Relaxed structures from a DFT study of O on Cl's site in free-standing monolayer BiOCl

They can include metastable forms and reference structures, such as a clean host or a free molecule. Learned potentials proposed many of the starting structures, and made any amorphous part.

A slab (Bi50Cl49O51, charge +2, net moment 1 μB), relaxed in r2SCAN+rVV10:
150
Lattice="19.2536 0 0 0 19.2536 0 0 0 21" pbc="T T F"
Cl 3.85 0.001 7.781
Cl 15.417 0.015 7.829
Cl 3.859 3.858 7.788
Cl 7.692 3.853 7.838
Cl 15.42 3.861 7.846
Cl 19.237 3.864 7.787
Cl 3.829 7.68 7.831
Cl 11.549 7.696 7.849
Cl 19.245 7.678 7.848
Cl 15.412 11.555 7.849
Cl 0.001 15.41 7.838
Cl 3.85 15.398 7.835
Cl 7.703 15.4 7.848
Cl 19.243 19.244 7.787
Cl 7.706 19.251 7.835
Cl 11.571 0.007 7.86
Cl 11.562 3.845 7.852
Cl 7.682 7.694 7.857
Cl 15.429 7.676 7.854
Cl 0.008 11.538 7.853
Cl 3.841 11.529 7.861
Cl 7.692 11.541 7.857
Cl 11.552 11.552 7.861
Cl 11.562 15.411 7.856
Cl 15.41 15.419 7.856
Bi 1.984 1.872 9.023
Bi 17.283 1.885 9.118
Bi 1.97 5.826 9.122
Bi 5.824 1.922 9.16
Bi 9.646 1.924 9.211
Bi 13.477 1.944 9.223
Bi 5.795 5.774 9.196
Bi 9.634 5.777 9.215
Bi 13.461 5.786 9.207
Bi 17.327 5.78 9.177
Bi 1.908 9.635 9.225
Bi 5.788 9.639 9.211
Bi 9.63 9.626 9.218
Bi 13.479 9.626 9.218
Bi 17.319 9.645 9.208
Bi 1.926 13.464 9.212
Bi 5.779 13.467 9.214
Bi 9.632 13.473 9.221
Bi 13.479 13.475 9.218
Bi 17.327 13.474 9.216
Bi 1.931 17.283 9.159
Bi 5.804 17.304 9.183
Bi 9.639 17.325 9.212
Bi 13.467 17.317 9.208
Bi 17.331 17.314 9.195
O 0.009 1.929 10.326
O 1.923 3.832 10.331
O 1.924 0.019 10.395
O 5.767 -0.001 10.45
O 3.836 1.926 10.396
O 3.851 17.34 10.45
O 9.632 0.002 10.485
O 13.502 0.009 10.491
O 17.35 0.029 10.457
O 7.698 1.922 10.464
O 11.56 1.926 10.487
O 15.44 1.95 10.476
O 5.765 3.836 10.459
O 9.626 3.846 10.484
O 17.408 3.832 10.494
O 13.481 3.859 10.498
O 0.018 5.692 10.495
O 3.821 5.752 10.46
O 7.693 5.77 10.478
O 11.549 5.771 10.485
O 15.416 5.75 10.467
O 1.9 7.663 10.48
O 5.754 7.691 10.485
O 9.625 7.697 10.49
O 13.474 7.692 10.476
O 17.354 7.687 10.467
O 3.842 9.602 10.493
O 7.694 9.617 10.488
O 11.555 9.624 10.489
O 15.414 9.631 10.476
O 19.246 9.622 10.501
O 1.924 11.544 10.489
O 5.768 11.543 10.488
O 9.624 11.549 10.492
O 13.481 11.55 10.489
O 17.335 11.556 10.486
O 0.006 13.479 10.485
O 3.849 13.473 10.486
O 7.698 13.475 10.489
O 11.556 13.48 10.492
O 15.409 13.48 10.489
O 1.93 15.409 10.463
O 5.773 15.405 10.472
O 9.63 15.405 10.489
O 13.487 15.409 10.487
O 17.335 15.412 10.478
O 0.015 17.341 10.458
O 7.701 17.331 10.471
O 11.562 17.336 10.487
O 15.412 17.35 10.484
Bi 0.105 3.747 11.491
Bi 3.878 3.8 11.67
Bi 7.711 3.847 11.748
Bi 3.875 7.721 11.711
Bi 0.002 15.402 11.748
Bi 3.854 15.397 11.739
Bi 7.705 15.4 11.748
Bi 0.057 19.236 11.665
Bi 3.881 19.228 11.659
Bi 7.712 19.25 11.739
Bi 15.387 19.232 11.707
Bi 11.551 0.001 11.763
Bi 11.548 3.852 11.761
Bi 15.384 3.9 11.757
Bi 7.711 7.696 11.758
Bi 11.556 7.705 11.751
Bi 15.414 7.694 11.76
Bi 19.21 7.727 11.757
Bi 7.705 11.549 11.758
Bi 3.849 11.558 11.764
Bi 11.554 11.551 11.761
Bi 15.399 11.551 11.752
Bi 19.251 11.564 11.762
Bi 11.556 15.4 11.757
Bi 15.409 15.397 11.759
O 1.575 2.281 12.345
Cl 5.714 1.941 13.089
Cl 9.614 1.92 13.114
Cl 13.504 1.943 13.121
Cl 5.726 5.727 13.096
Cl 9.608 5.764 13.117
Cl 13.509 5.755 13.114
Cl 17.241 5.856 13.083
Cl 1.905 9.593 13.123
Cl 5.738 9.585 13.114
Cl 9.615 9.614 13.117
Cl 13.489 9.616 13.116
Cl 17.346 9.593 13.115
Cl 1.932 13.49 13.114
Cl 5.757 13.483 13.112
Cl 9.619 13.484 13.116
Cl 13.491 13.489 13.117
Cl 17.342 13.498 13.117
Cl 9.62 17.347 13.112
Cl 1.909 17.39 13.088
Cl 5.732 17.373 13.09
Cl 13.518 17.365 13.112
Cl 17.373 17.374 13.095
Cl 17.889 2.459 13.219
Cl 1.389 5.222 13.216

A slab (Bi50Cl49O51, charge +2, net moment 1 μB), relaxed in r2SCAN+rVV10:
150
Lattice="19.2536 0 0 0 19.2536 0 0 0 21" pbc="T T F"
Cl 15.422 0.015 7.832
Cl 7.701 3.849 7.841
Cl 3.863 3.857 7.788
Cl 15.424 3.858 7.849
Cl 19.241 3.865 7.787
Cl 3.836 7.682 7.833
Cl 19.246 7.68 7.849
Cl 0.001 15.406 7.841
Cl 3.856 15.393 7.838
Cl 7.712 19.248 7.838
Cl 19.247 19.241 7.789
Cl 3.853 19.252 7.782
Cl 11.576 0.003 7.864
Cl 11.565 3.841 7.855
Cl 7.688 7.693 7.86
Cl 11.551 7.692 7.853
Cl 15.432 7.673 7.856
Cl 0.009 11.54 7.856
Cl 3.847 11.53 7.864
Cl 7.695 11.539 7.862
Cl 11.555 11.551 7.867
Cl 15.413 11.554 7.853
Cl 7.706 15.399 7.852
Cl 11.567 15.41 7.862
Cl 15.412 15.418 7.86
Bi 1.986 1.865 9.023
Bi 17.283 1.879 9.121
Bi 1.971 5.82 9.121
Bi 5.824 1.918 9.162
Bi 9.645 1.923 9.214
Bi 13.477 1.941 9.227
Bi 5.796 5.773 9.199
Bi 9.634 5.774 9.218
Bi 13.462 5.784 9.21
Bi 17.328 5.776 9.177
Bi 1.91 9.626 9.228
Bi 5.791 9.636 9.214
Bi 9.632 9.622 9.223
Bi 13.481 9.623 9.223
Bi 17.321 9.641 9.211
Bi 1.928 13.459 9.214
Bi 5.78 13.463 9.217
Bi 9.634 13.47 9.226
Bi 13.482 13.471 9.223
Bi 17.331 13.47 9.219
Bi 1.932 17.28 9.162
Bi 5.807 17.298 9.186
Bi 9.641 17.324 9.217
Bi 13.468 17.313 9.213
Bi 17.332 17.309 9.199
O 0.016 1.926 10.327
O 1.924 3.833 10.329
O 1.927 0.014 10.395
O 3.838 1.924 10.394
O 9.635 -0.002 10.49
O 13.505 0.007 10.496
O 17.355 0.027 10.459
O 7.701 1.918 10.466
O 11.562 1.924 10.492
O 15.443 1.948 10.479
O 5.769 3.833 10.461
O 9.629 3.843 10.488
O 17.413 3.83 10.495
O 13.484 3.856 10.503
O 0.021 5.691 10.495
O 3.824 5.749 10.46
O 15.419 5.748 10.47
O 7.696 5.767 10.482
O 11.552 5.768 10.489
O 1.903 7.661 10.48
O 5.756 7.688 10.489
O 9.628 7.694 10.494
O 13.476 7.688 10.479
O 17.357 7.685 10.47
O 3.844 9.6 10.497
O 7.697 9.615 10.492
O 11.557 9.622 10.493
O 15.416 9.628 10.479
O 19.249 9.62 10.504
O 1.927 11.543 10.492
O 5.77 11.54 10.492
O 9.627 11.546 10.497
O 13.483 11.547 10.493
O 17.337 11.553 10.489
O 0.008 13.476 10.488
O 3.852 13.47 10.49
O 7.701 13.472 10.494
O 11.558 13.478 10.497
O 15.411 13.477 10.494
O 1.932 15.404 10.466
O 5.776 15.402 10.476
O 9.632 15.403 10.494
O 13.49 15.407 10.492
O 17.338 15.409 10.482
O 0.018 17.336 10.46
O 3.853 17.336 10.452
O 7.702 17.329 10.475
O 11.565 17.334 10.492
O 15.416 17.348 10.488
O 5.769 19.251 10.452
Bi 0.106 3.744 11.489
Bi 3.875 3.796 11.669
Bi 3.878 7.718 11.714
Bi 3.857 15.393 11.742
Bi 0.056 19.232 11.669
Bi 3.881 19.223 11.661
Bi 7.712 19.248 11.742
Bi 15.387 19.227 11.713
Bi 11.55 -0.001 11.766
Bi 7.708 3.846 11.751
Bi 11.546 3.85 11.764
Bi 15.383 3.893 11.759
Bi 7.714 7.693 11.762
Bi 11.559 7.702 11.755
Bi 15.417 7.687 11.763
Bi 19.212 7.721 11.76
Bi 7.708 11.546 11.761
Bi 11.557 11.547 11.765
Bi 15.403 11.544 11.755
Bi 0.001 11.559 11.765
Bi 3.852 11.554 11.767
Bi 0.006 15.397 11.751
Bi 7.708 15.396 11.752
Bi 11.558 15.396 11.761
Bi 15.411 15.39 11.762
O 1.574 2.271 12.343
Cl 5.715 1.938 13.091
Cl 9.616 1.916 13.117
Cl 13.515 1.943 13.125
Cl 5.728 5.723 13.099
Cl 9.61 5.76 13.121
Cl 13.516 5.754 13.118
Cl 17.245 5.857 13.088
Cl 1.908 9.59 13.126
Cl 5.738 9.58 13.117
Cl 9.618 9.612 13.121
Cl 13.491 9.615 13.119
Cl 17.35 9.59 13.118
Cl 1.934 13.489 13.118
Cl 5.76 13.483 13.116
Cl 9.623 13.483 13.12
Cl 13.493 13.488 13.121
Cl 17.344 13.496 13.121
Cl 9.623 17.345 13.115
Cl 1.912 17.391 13.091
Cl 5.731 17.374 13.092
Cl 13.526 17.367 13.116
Cl 17.381 17.378 13.099
Cl 17.886 2.457 13.217
Cl 1.392 5.215 13.218

A slab (Bi50Cl49O51, charge +2, net moment 3 μB), relaxed in r2SCAN+rVV10:
150
Lattice="19.2536 0 0 0 19.2536 0 0 0 21" pbc="T T F"
Cl 3.859 3.86 7.842
Cl 19.244 3.861 7.842
Cl 3.859 19.245 7.842
Cl 19.244 19.244 7.842
Cl 11.552 -0.001 7.895
Cl 7.71 3.855 7.881
Cl 11.552 3.853 7.895
Cl 15.394 3.855 7.881
Cl 3.855 7.711 7.881
Cl 7.704 7.704 7.898
Cl 11.551 7.704 7.9
Cl 15.4 7.705 7.898
Cl 19.251 7.712 7.88
Cl -0.001 11.553 7.895
Cl 3.854 11.553 7.894
Cl 7.703 11.554 7.901
Cl 11.552 11.553 7.905
Cl 15.4 11.553 7.9
Cl 3.856 15.396 7.882
Cl 7.704 15.402 7.898
Cl 11.551 15.403 7.901
Cl 15.4 15.401 7.898
Cl 19.249 15.395 7.881
Cl 7.71 19.249 7.882
Cl 15.393 19.25 7.882
Bi 1.926 1.926 9.131
Bi 5.792 1.928 9.213
Bi 17.314 1.927 9.212
Bi 1.925 5.792 9.212
Bi 5.768 5.771 9.245
Bi 17.336 5.769 9.246
Bi 1.925 17.314 9.213
Bi 5.77 17.335 9.243
Bi 17.335 17.337 9.244
Bi 9.63 1.927 9.254
Bi 13.476 1.927 9.256
Bi 9.627 5.775 9.258
Bi 13.479 5.774 9.256
Bi 1.924 9.63 9.255
Bi 5.774 9.627 9.257
Bi 9.625 9.626 9.264
Bi 13.48 9.625 9.264
Bi 17.331 9.626 9.255
Bi 1.924 13.476 9.254
Bi 5.773 13.478 9.26
Bi 9.626 13.479 9.265
Bi 13.48 13.48 9.264
Bi 17.331 13.478 9.259
Bi 9.627 17.332 9.26
Bi 13.479 17.331 9.258
O 1.925 0.01 10.44
O 0.011 1.928 10.439
O 3.842 1.927 10.44
O 1.925 3.841 10.44
O 5.757 0.011 10.506
O 9.623 0 10.526
O 13.483 0 10.527
O 17.345 0.011 10.506
O 7.696 1.927 10.512
O 11.552 1.927 10.526
O 15.407 1.927 10.513
O 5.759 3.84 10.505
O 17.344 3.84 10.506
O 9.622 3.851 10.526
O 13.485 3.85 10.527
O 0.011 5.76 10.506
O 3.841 5.761 10.505
O 7.696 5.767 10.52
O 11.551 5.772 10.527
O 15.408 5.767 10.521
O 1.924 7.698 10.512
O 5.766 7.698 10.52
O 9.623 7.701 10.529
O 13.482 7.701 10.529
O 17.339 7.697 10.521
O 0.001 9.621 10.527
O 3.851 9.622 10.526
O 7.7 9.623 10.528
O 11.551 9.623 10.53
O 15.403 9.623 10.529
O 1.925 11.553 10.525
O 5.77 11.554 10.526
O 9.624 11.554 10.53
O 13.482 11.554 10.53
O 17.333 11.554 10.527
O 0 13.483 10.526
O 3.852 13.482 10.525
O 7.699 13.482 10.528
O 11.551 13.481 10.53
O 15.404 13.482 10.529
O 1.924 15.409 10.512
O 5.767 15.408 10.519
O 9.623 15.406 10.528
O 13.483 15.405 10.529
O 17.338 15.408 10.52
O 0.012 17.347 10.505
O 3.841 17.347 10.505
O 7.697 17.339 10.519
O 11.551 17.335 10.527
O 15.407 17.339 10.52
Bi 0.043 0.043 11.738
Bi 3.811 0.04 11.734
Bi 0.049 3.802 11.741
Bi 3.806 3.807 11.74
Bi 7.689 -0.001 11.784
Bi 11.552 0.001 11.796
Bi 15.417 -0.001 11.782
Bi 7.688 3.852 11.781
Bi 11.552 3.851 11.798
Bi 15.417 3.852 11.78
Bi -0.002 7.688 11.779
Bi 3.852 7.688 11.781
Bi 7.697 7.699 11.796
Bi 11.552 7.701 11.798
Bi 15.407 7.698 11.796
Bi 0 11.552 11.797
Bi 3.849 11.553 11.796
Bi 7.7 11.552 11.801
Bi 11.552 11.553 11.803
Bi 15.405 11.553 11.798
Bi 0 15.417 11.781
Bi 3.851 15.416 11.784
Bi 7.697 15.408 11.796
Bi 11.553 15.404 11.801
Bi 15.407 15.408 11.796
O 1.909 1.948 12.437
Cl 5.72 1.927 13.139
Cl 9.615 1.927 13.15
Cl 17.383 1.928 13.139
Cl 1.924 5.722 13.138
Cl 5.756 5.758 13.133
Cl 17.347 5.759 13.134
Cl 1.925 13.491 13.15
Cl 17.348 17.349 13.133
Cl 1.925 17.383 13.139
Cl 5.753 17.352 13.133
Cl 13.489 1.926 13.151
Cl 9.615 5.769 13.153
Cl 13.488 5.769 13.153
Cl 1.926 9.616 13.15
Cl 5.767 9.617 13.153
Cl 9.621 9.621 13.158
Cl 13.483 9.622 13.158
Cl 17.336 9.617 13.153
Cl 5.768 13.489 13.154
Cl 9.62 13.486 13.158
Cl 13.483 13.484 13.158
Cl 17.336 13.49 13.154
Cl 9.616 17.338 13.154
Cl 13.488 17.338 13.153

A slab (Bi50Cl49O51, net moment 1 μB), relaxed in r2SCAN+rVV10:
150
Lattice="19.2536 0 0 0 19.2536 0 0 0 21" pbc="T T F"
Cl 3.861 3.86 7.82
Cl 19.247 3.859 7.821
Cl 3.861 19.245 7.821
Cl 19.246 19.246 7.821
Cl 11.553 -0.002 7.874
Cl 7.714 3.855 7.86
Cl 11.553 3.853 7.874
Cl 15.394 3.855 7.86
Cl 3.856 7.713 7.86
Cl 7.705 7.705 7.877
Cl 11.553 7.703 7.879
Cl 15.402 7.703 7.876
Cl 19.25 7.712 7.86
Cl -0.002 11.553 7.874
Cl 3.854 11.553 7.874
Cl 7.704 11.553 7.879
Cl 11.553 11.553 7.882
Cl 15.402 11.553 7.878
Cl 3.856 15.393 7.86
Cl 7.705 15.401 7.877
Cl 11.553 15.402 7.879
Cl 15.402 15.401 7.877
Cl 19.251 15.393 7.86
Cl 7.713 19.25 7.86
Cl 15.394 19.25 7.86
Bi 1.927 1.926 9.141
Bi 5.795 1.926 9.221
Bi 17.312 1.925 9.22
Bi 1.927 5.794 9.221
Bi 1.927 17.311 9.22
Bi 9.631 1.926 9.261
Bi 13.475 1.926 9.261
Bi 5.768 5.767 9.254
Bi 9.628 5.775 9.261
Bi 13.479 5.774 9.261
Bi 17.338 5.768 9.253
Bi 1.927 9.63 9.261
Bi 5.775 9.626 9.261
Bi 9.626 9.625 9.265
Bi 13.481 9.625 9.265
Bi 17.332 9.626 9.261
Bi 1.927 13.475 9.261
Bi 5.775 13.478 9.261
Bi 9.626 13.48 9.265
Bi 13.481 13.48 9.265
Bi 17.331 13.478 9.261
Bi 5.768 17.338 9.254
Bi 9.628 17.331 9.261
Bi 13.479 17.331 9.261
Bi 17.338 17.337 9.254
O 1.927 0.009 10.435
O 0.011 1.926 10.436
O 3.844 1.926 10.435
O 1.927 3.842 10.436
O 5.765 0.013 10.504
O 9.625 0.001 10.527
O 13.482 0.002 10.527
O 17.343 0.013 10.505
O 7.697 1.926 10.512
O 11.553 1.926 10.527
O 15.41 1.926 10.511
O 5.765 3.838 10.504
O 17.342 3.838 10.505
O 9.625 3.85 10.527
O 13.482 3.85 10.527
O 0.015 5.764 10.504
O 3.839 5.764 10.504
O 7.696 5.77 10.521
O 11.553 5.774 10.528
O 15.411 5.77 10.521
O 1.926 7.696 10.511
O 5.771 7.695 10.521
O 9.626 7.698 10.53
O 13.481 7.698 10.53
O 17.336 7.695 10.521
O 0.002 9.624 10.527
O 3.851 9.624 10.526
O 7.699 9.625 10.53
O 11.554 9.625 10.532
O 15.408 9.624 10.53
O 1.926 11.552 10.527
O 5.775 11.552 10.528
O 9.626 11.552 10.532
O 13.481 11.552 10.532
O 17.331 11.552 10.528
O 0.002 13.481 10.527
O 3.851 13.481 10.527
O 7.699 13.48 10.53
O 11.554 13.48 10.532
O 15.408 13.48 10.53
O 1.926 15.409 10.511
O 5.771 15.41 10.521
O 9.626 15.406 10.53
O 13.481 15.407 10.53
O 17.336 15.41 10.521
O 0.014 17.341 10.505
O 3.839 17.34 10.504
O 7.696 17.335 10.521
O 11.554 17.331 10.528
O 15.411 17.335 10.521
Bi 0.052 0.05 11.744
Bi 3.801 0.052 11.745
Bi 0.052 3.801 11.744
Bi 3.8 3.798 11.746
Bi 7.686 0 11.78
Bi 11.554 0.001 11.793
Bi 15.421 0 11.78
Bi 7.686 3.852 11.78
Bi 11.553 3.851 11.793
Bi 15.421 3.851 11.78
Bi 0.001 7.685 11.78
Bi 3.853 7.684 11.78
Bi 7.697 7.696 11.792
Bi 11.554 7.7 11.794
Bi 15.409 7.696 11.792
Bi 0.002 11.552 11.793
Bi 3.851 11.552 11.793
Bi 7.701 11.552 11.794
Bi 11.554 11.552 11.795
Bi 15.406 11.552 11.794
Bi 0.001 15.42 11.78
Bi 3.853 15.42 11.78
Bi 7.697 15.408 11.792
Bi 11.554 15.405 11.794
Bi 15.409 15.408 11.792
O 1.939 1.925 12.422
Cl 5.723 1.926 13.166
Cl 9.619 1.925 13.172
Cl 13.489 1.925 13.173
Cl 17.383 1.925 13.166
Cl 1.928 5.723 13.166
Cl 5.763 5.762 13.157
Cl 9.619 5.771 13.175
Cl 13.488 5.77 13.175
Cl 17.346 5.76 13.157
Cl 1.926 9.618 13.172
Cl 5.771 9.619 13.175
Cl 9.624 9.623 13.18
Cl 13.483 9.623 13.18
Cl 17.336 9.618 13.175
Cl 1.926 13.487 13.173
Cl 5.771 13.487 13.175
Cl 9.623 13.483 13.179
Cl 13.483 13.483 13.179
Cl 17.336 13.488 13.175
Cl 5.762 17.343 13.157
Cl 9.619 17.334 13.175
Cl 13.488 17.335 13.175
Cl 17.346 17.345 13.157
Cl 1.927 17.383 13.165

A slab (Bi50Cl49O51, charge +1), relaxed in r2SCAN+rVV10:
150
Lattice="19.2536 0 0 0 19.2536 0 0 0 21" pbc="T T F"
Cl 3.833 0.017 7.835
Cl 15.474 0.096 7.83
Cl 15.475 3.747 7.829
Cl 3.831 3.83 7.834
Cl 3.876 7.714 7.831
Cl 7.707 7.691 7.841
Cl 15.403 7.681 7.844
Cl 19.22 7.712 7.829
Cl 3.86 11.55 7.827
Cl 19.25 11.55 7.828
Cl 7.72 11.551 7.835
Cl 11.554 11.552 7.839
Cl 15.385 11.551 7.828
Cl 3.877 15.386 7.831
Cl 7.708 15.411 7.841
Cl 15.405 15.42 7.844
Cl 19.226 15.388 7.829
Cl 0.015 0.026 7.914
Cl 7.69 0.014 7.854
Cl 11.546 0.011 7.853
Cl 0.011 3.817 7.915
Cl 7.689 3.835 7.854
Cl 11.547 3.837 7.853
Cl 11.559 7.676 7.851
Cl 11.559 15.427 7.85
Bi 2.011 1.93 9.214
Bi 5.794 1.927 9.216
Bi 9.606 1.926 9.243
Bi 13.399 1.927 9.244
Bi 17.147 1.931 9.175
Bi 1.921 5.793 9.199
Bi 5.79 5.802 9.211
Bi 9.623 5.77 9.234
Bi 13.464 5.78 9.246
Bi 17.342 5.784 9.232
Bi 1.933 9.637 9.192
Bi 5.789 9.637 9.202
Bi 9.631 9.626 9.218
Bi 13.469 9.627 9.209
Bi 17.311 9.631 9.191
Bi 1.932 13.475 9.192
Bi 5.788 13.472 9.203
Bi 9.63 13.481 9.218
Bi 13.467 13.48 9.209
Bi 17.309 13.48 9.192
Bi 1.916 17.317 9.196
Bi 5.788 17.306 9.212
Bi 9.622 17.337 9.234
Bi 13.462 17.327 9.245
Bi 17.338 17.329 9.232
O 9.617 0 10.509
O 13.47 0.005 10.505
O 17.363 0.029 10.511
O 3.834 1.925 10.483
O 7.682 1.926 10.5
O 11.535 1.925 10.514
O 15.378 1.924 10.479
O 13.471 3.845 10.505
O 17.361 3.82 10.509
O 1.936 3.946 10.461
O 5.748 3.855 10.489
O 9.617 3.851 10.509
O 3.866 5.796 10.482
O 7.689 5.774 10.492
O 11.553 5.771 10.497
O 15.416 5.759 10.495
O 19.247 5.834 10.485
O 1.932 7.721 10.482
O 5.782 7.714 10.477
O 9.626 7.694 10.493
O 13.477 7.687 10.485
O 17.317 7.717 10.48
O 3.859 9.635 10.467
O 7.713 9.627 10.484
O 11.554 9.618 10.489
O 15.388 9.627 10.475
O 19.25 9.636 10.458
O 1.928 11.552 10.464
O 5.788 11.552 10.478
O 9.636 11.553 10.48
O 13.467 11.553 10.472
O 17.317 11.553 10.469
O 3.859 13.469 10.467
O 7.712 13.478 10.484
O 11.554 13.487 10.489
O 15.388 13.478 10.475
O 19.25 13.469 10.458
O 1.933 15.383 10.482
O 5.782 15.391 10.477
O 9.625 15.411 10.493
O 13.477 15.418 10.485
O 17.318 15.388 10.48
O 3.867 17.309 10.483
O 7.689 17.331 10.492
O 11.552 17.334 10.496
O 15.416 17.346 10.494
O 19.248 17.27 10.484
O 1.937 19.157 10.461
O 5.747 19.25 10.49
O 0.373 1.923 10.867
Bi 3.848 3.903 11.7
Bi 3.86 7.738 11.741
Bi 15.401 7.716 11.747
Bi 0.003 7.767 11.737
Bi 3.853 11.555 11.738
Bi 7.707 11.554 11.748
Bi 15.397 11.554 11.739
Bi 19.246 11.555 11.728
Bi 0 15.342 11.737
Bi 3.856 15.373 11.741
Bi 15.399 15.393 11.747
Bi 3.844 19.205 11.7
Bi 7.688 3.856 11.776
Bi 11.547 3.859 11.783
Bi 15.414 3.858 11.774
Bi 0.006 4.008 11.849
Bi 7.704 7.711 11.755
Bi 11.548 7.708 11.765
Bi 11.555 11.554 11.751
Bi 7.702 15.397 11.755
Bi 11.546 15.399 11.764
Bi 0.001 19.099 11.848
Bi 11.546 19.248 11.783
Bi 7.686 19.251 11.777
Bi 15.411 19.252 11.774
O 1.252 1.925 12.106
Cl 5.764 1.925 13.13
Cl 9.604 1.926 13.142
Cl 13.48 1.923 13.135
Cl 17.332 1.922 13.129
Cl 5.749 5.761 13.125
Cl 9.617 5.772 13.138
Cl 13.483 5.766 13.136
Cl 1.926 9.638 13.121
Cl 5.775 9.627 13.125
Cl 9.63 9.62 13.13
Cl 13.476 9.622 13.125
Cl 17.323 9.636 13.121
Cl 1.927 13.459 13.121
Cl 5.776 13.472 13.125
Cl 9.63 13.482 13.13
Cl 13.476 13.481 13.124
Cl 17.325 13.465 13.121
Cl 5.751 17.34 13.126
Cl 9.616 17.33 13.138
Cl 13.485 17.336 13.135
Cl 1.912 5.791 13.173
Cl 17.32 5.79 13.16
Cl 1.918 17.304 13.17
Cl 17.323 17.308 13.161

A slab (Bi50Cl49O51, charge +1), relaxed in r2SCAN+rVV10:
150
Lattice="19.2536 0 0 0 19.2536 0 0 0 21" pbc="T T F"
Cl 19.239 3.875 7.82
Cl 3.869 19.231 7.819
Cl 19.243 19.228 7.804
Cl 3.861 3.843 7.851
Cl 7.693 3.857 7.884
Cl 11.531 3.857 7.874
Cl 15.369 3.863 7.855
Cl 0.014 7.696 7.903
Cl 3.846 7.69 7.917
Cl 7.686 7.709 7.901
Cl 11.546 7.727 7.902
Cl 15.399 7.728 7.904
Cl 3.844 11.547 7.908
Cl 7.695 11.556 7.911
Cl 11.567 11.573 7.917
Cl 15.418 11.576 7.927
Cl 19.248 11.554 7.915
Cl 3.841 15.398 7.869
Cl 7.704 15.389 7.89
Cl 11.572 15.395 7.913
Cl 15.445 15.428 7.906
Cl 19.235 15.409 7.894
Cl 7.704 19.239 7.874
Cl 11.548 19.225 7.883
Cl 15.393 19.207 7.87
Bi 1.974 1.954 9.12
Bi 17.291 1.956 9.14
Bi 5.795 1.921 9.228
Bi 13.45 1.939 9.243
Bi 1.967 17.306 9.156
Bi 5.81 17.316 9.234
Bi 17.294 17.307 9.225
Bi 9.628 1.925 9.254
Bi 1.875 5.759 9.29
Bi 5.78 5.794 9.252
Bi 9.629 5.782 9.262
Bi 13.483 5.787 9.257
Bi 17.352 5.765 9.286
Bi 1.914 9.604 9.296
Bi 5.765 9.622 9.282
Bi 9.629 9.631 9.284
Bi 13.49 9.626 9.284
Bi 17.336 9.613 9.298
Bi 1.928 13.448 9.271
Bi 5.78 13.461 9.272
Bi 9.631 13.478 9.283
Bi 13.478 13.47 9.291
Bi 17.344 13.467 9.294
Bi 9.637 17.324 9.268
Bi 13.474 17.344 9.277
O 19.215 1.902 10.314
O 1.927 0.006 10.391
O 13.464 0.005 10.53
O 17.389 0.05 10.526
O 3.842 1.912 10.461
O 7.698 1.921 10.515
O 11.543 1.921 10.522
O 15.388 1.909 10.48
O 1.914 3.767 10.513
O 5.767 3.841 10.516
O 13.455 3.847 10.499
O 17.325 3.806 10.497
O 9.625 3.85 10.521
O 3.844 5.738 10.541
O 19.251 5.747 10.543
O 7.696 5.774 10.53
O 11.546 5.785 10.531
O 15.402 5.782 10.518
O 5.763 7.69 10.543
O 9.621 7.708 10.542
O 13.475 7.705 10.543
O 5.765 11.553 10.55
O 3.84 13.484 10.539
O 7.694 13.48 10.545
O 1.909 15.42 10.5
O 5.765 15.408 10.524
O 17.366 15.443 10.545
O 3.845 17.348 10.481
O 7.699 17.324 10.523
O 11.552 17.321 10.542
O 0.033 17.404 10.507
O 15.435 17.36 10.536
O 5.77 19.246 10.507
O 9.625 19.249 10.524
O 1.928 7.675 10.553
O 17.333 7.688 10.554
O 0.004 9.608 10.566
O 3.846 9.618 10.563
O 7.694 9.628 10.55
O 11.554 9.639 10.552
O 15.409 9.627 10.561
O 1.924 11.546 10.553
O 17.337 11.55 10.563
O 9.627 11.558 10.558
O 13.493 11.564 10.561
O 0.011 13.474 10.564
O 11.563 13.487 10.553
O 15.424 13.505 10.57
O 9.626 15.399 10.551
O 13.506 15.414 10.564
Bi 0.068 0.016 11.565
Bi 3.886 3.862 11.736
Bi 3.857 19.238 11.719
Bi 7.702 0.002 11.792
Bi 11.544 0.006 11.8
Bi 15.384 0.058 11.79
Bi 0.009 3.578 11.808
Bi 7.715 3.847 11.793
Bi 15.42 3.843 11.781
Bi 11.559 3.859 11.784
Bi 19.247 7.611 11.827
Bi 3.843 7.692 11.822
Bi 7.703 7.696 11.804
Bi 11.555 7.699 11.808
Bi 15.405 7.679 11.814
Bi 0.004 11.507 11.829
Bi 3.85 11.542 11.818
Bi 7.701 11.549 11.816
Bi 11.555 11.549 11.82
Bi 15.411 11.536 11.833
Bi 0.042 15.363 11.804
Bi 3.855 15.407 11.771
Bi 7.7 15.402 11.803
Bi 11.547 15.409 11.822
Bi 15.392 15.396 11.788
O 0.957 1.394 12.703
Cl 5.719 17.368 13.146
Cl 1.873 17.461 13.074
Cl 5.762 1.9 13.154
Cl 9.609 1.921 13.165
Cl 13.476 1.913 13.158
Cl 17.175 2.018 13.159
Cl 1.916 5.699 13.164
Cl 5.747 5.722 13.168
Cl 17.311 5.738 13.15
Cl 9.611 5.765 13.172
Cl 13.464 5.77 13.17
Cl 1.943 9.617 13.195
Cl 5.761 9.621 13.187
Cl 9.617 9.634 13.185
Cl 13.481 9.639 13.19
Cl 17.324 9.628 13.196
Cl 1.91 13.536 13.185
Cl 5.745 13.514 13.176
Cl 9.621 13.494 13.187
Cl 13.519 13.523 13.191
Cl 17.369 13.53 13.194
Cl 9.614 17.33 13.178
Cl 13.504 17.358 13.181
Cl 17.732 17.795 13.186
